Relaxed structures from a DFT study of Au vacancy in Au (Fm-3m)

They can include metastable forms and reference structures, such as a clean host or a free molecule. Learned potentials proposed many of the starting structures, and made any amorphous part.

A periodic cell (Au215), relaxed in r2SCAN:
215
Lattice="0 12.3734 12.3734 12.3734 0 12.3734 12.3734 12.3734 0" pbc="T T T"
Au 2.018 2.018 0
Au 4.122 4.122 0
Au 6.187 6.187 0
Au 8.251 8.251 0
Au 10.355 10.355 0
Au 2.018 0 2.018
Au 0 2.018 2.018
Au 12.373 10.355 2.018
Au 10.355 12.373 2.018
Au 4.109 2.055 2.055
Au 2.055 4.109 2.055
Au 6.184 4.122 2.061
Au 4.122 6.184 2.061
Au 8.251 6.189 2.061
Au 6.189 8.251 2.061
Au 10.318 8.264 2.055
Au 8.264 10.318 2.055
Au 4.122 0 4.122
Au 2.055 2.055 4.109
Au 6.184 2.061 4.122
Au 0 4.122 4.122
Au 4.121 4.121 4.121
Au 8.249 4.124 4.124
Au 2.061 6.184 4.122
Au 6.187 6.187 4.123
Au 10.312 6.189 4.122
Au 4.124 8.249 4.124
Au 8.253 8.253 4.121
Au 12.373 8.251 4.122
Au 6.189 10.312 4.122
Au 10.318 10.318 4.109
Au 14.429 10.318 4.109
Au 8.251 12.373 4.122
Au 12.373 12.373 4.104
Au 10.318 14.429 4.109
Au 6.187 0 6.187
Au 4.122 2.061 6.184
Au 8.251 2.061 6.189
Au 2.061 4.122 6.184
Au 6.187 4.123 6.187
Au 10.312 4.122 6.189
Au 0 6.187 6.187
Au 4.123 6.187 6.187
Au 8.25 6.187 6.187
Au 12.373 6.187 6.187
Au 2.061 8.251 6.189
Au 6.187 8.25 6.187
Au 10.312 8.251 6.184
Au 14.435 8.251 6.184
Au 4.122 10.312 6.189
Au 8.251 10.312 6.184
Au 12.373 10.314 6.181
Au 16.496 10.312 6.184
Au 6.187 12.373 6.187
Au 10.314 12.373 6.181
Au 14.433 12.373 6.181
Au 8.251 14.435 6.184
Au 12.373 14.433 6.181
Au 10.312 16.496 6.184
Au 4.124 4.124 8.249
Au 8.249 8.249 8.249
Au 12.373 8.249 8.249
Au 16.498 8.249 8.249
Au 10.312 10.312 8.248
Au 14.435 10.312 8.248
Au 8.249 12.373 8.249
Au 12.373 12.373 8.248
Au 16.498 12.373 8.249
Au 10.312 14.435 8.248
Au 14.435 14.435 8.248
Au 8.249 16.498 8.249
Au 12.373 16.498 8.249
Au 8.251 0 8.251
Au 6.189 2.061 8.251
Au 10.318 2.055 8.264
Au 8.253 4.121 8.253
Au 12.373 4.122 8.251
Au 2.061 6.189 8.251
Au 6.187 6.187 8.25
Au 10.312 6.184 8.251
Au 14.435 6.184 8.251
Au 0 8.251 8.251
Au 4.121 8.253 8.253
Au 2.055 10.318 8.264
Au 6.184 10.312 8.251
Au 18.563 10.312 8.251
Au 4.122 12.373 8.251
Au 6.184 14.435 8.251
Au 10.312 18.563 8.251
Au 8.264 2.055 10.318
Au 6.189 4.122 10.312
Au 10.318 4.109 10.318
Au 14.429 4.109 10.318
Au 4.122 6.189 10.312
Au 8.251 6.184 10.312
Au 12.373 6.181 10.314
Au 16.496 6.184 10.312
Au 10.312 8.248 10.312
Au 14.435 8.248 10.312
Au 2.055 8.264 10.318
Au 6.184 8.251 10.312
Au 18.563 8.251 10.312
Au 4.109 10.318 10.318
Au 8.248 10.312 10.312
Au 12.373 10.311 10.311
Au 16.499 10.312 10.312
Au 20.638 10.318 10.318
Au 6.181 12.373 10.314
Au 10.311 12.373 10.311
Au 14.436 12.373 10.311
Au 18.566 12.373 10.314
Au 4.109 14.429 10.318
Au 8.248 14.435 10.312
Au 12.373 14.436 10.311
Au 16.499 14.435 10.312
Au 6.184 16.496 10.312
Au 10.312 16.499 10.312
Au 14.435 16.499 10.312
Au 8.251 18.563 10.312
Au 12.373 18.566 10.314
Au 10.318 20.638 10.318
Au 10.355 0 10.355
Au 12.373 2.018 10.355
Au 0 10.355 10.355
Au 2.018 12.373 10.355
Au 10.355 2.018 12.373
Au 8.251 4.122 12.373
Au 12.373 4.104 12.373
Au 6.187 6.187 12.373
Au 10.314 6.181 12.373
Au 14.433 6.181 12.373
Au 8.249 8.249 12.373
Au 12.373 8.248 12.373
Au 16.498 8.249 12.373
Au 4.122 8.251 12.373
Au 6.181 10.314 12.373
Au 10.311 10.311 12.373
Au 14.436 10.311 12.373
Au 18.566 10.314 12.373
Au 2.018 10.355 12.373
Au 4.104 12.373 12.373
Au 8.248 12.373 12.373
Au 12.373 12.373 12.373
Au 16.499 12.373 12.373
Au 20.643 12.373 12.373
Au 6.181 14.433 12.373
Au 10.311 14.436 12.373
Au 14.436 14.436 12.373
Au 18.566 14.433 12.373
Au 8.249 16.498 12.373
Au 12.373 16.499 12.373
Au 16.498 16.498 12.373
Au 10.314 18.566 12.373
Au 14.433 18.566 12.373
Au 12.373 20.643 12.373
Au 10.318 4.109 14.429
Au 8.251 6.184 14.435
Au 12.373 6.181 14.433
Au 10.312 8.248 14.435
Au 14.435 8.248 14.435
Au 6.184 8.251 14.435
Au 4.109 10.318 14.429
Au 8.248 10.312 14.435
Au 12.373 10.311 14.436
Au 16.499 10.312 14.435
Au 6.181 12.373 14.433
Au 10.311 12.373 14.436
Au 14.436 12.373 14.436
Au 18.566 12.373 14.433
Au 8.248 14.435 14.435
Au 12.373 14.436 14.436
Au 16.499 14.435 14.435
Au 20.638 14.429 14.429
Au 10.312 16.499 14.435
Au 14.435 16.499 14.435
Au 18.563 16.496 14.435
Au 12.373 18.566 14.433
Au 16.496 18.563 14.435
Au 14.429 20.638 14.429
Au 10.312 6.184 16.496
Au 8.249 8.249 16.498
Au 12.373 8.249 16.498
Au 6.184 10.312 16.496
Au 10.312 10.312 16.499
Au 14.435 10.312 16.499
Au 8.249 12.373 16.498
Au 12.373 12.373 16.499
Au 16.498 12.373 16.498
Au 10.312 14.435 16.499
Au 14.435 14.435 16.499
Au 18.563 14.435 16.496
Au 12.373 16.498 16.498
Au 16.498 16.498 16.498
Au 20.626 16.494 16.494
Au 14.435 18.563 16.496
Au 18.56 18.56 16.497
Au 16.494 20.626 16.494
Au 10.312 8.251 18.563
Au 8.251 10.312 18.563
Au 12.373 10.314 18.566
Au 10.314 12.373 18.566
Au 14.433 12.373 18.566
Au 12.373 14.433 18.566
Au 16.496 14.435 18.563
Au 14.435 16.496 18.563
Au 18.56 16.497 18.56
Au 16.497 18.56 18.56
Au 20.624 18.56 18.56
Au 18.56 20.624 18.56
Au 10.318 10.318 20.638
Au 12.373 12.373 20.643
Au 14.429 14.429 20.638
Au 16.494 16.494 20.626
Au 18.56 18.56 20.624
Au 20.626 20.626 20.626
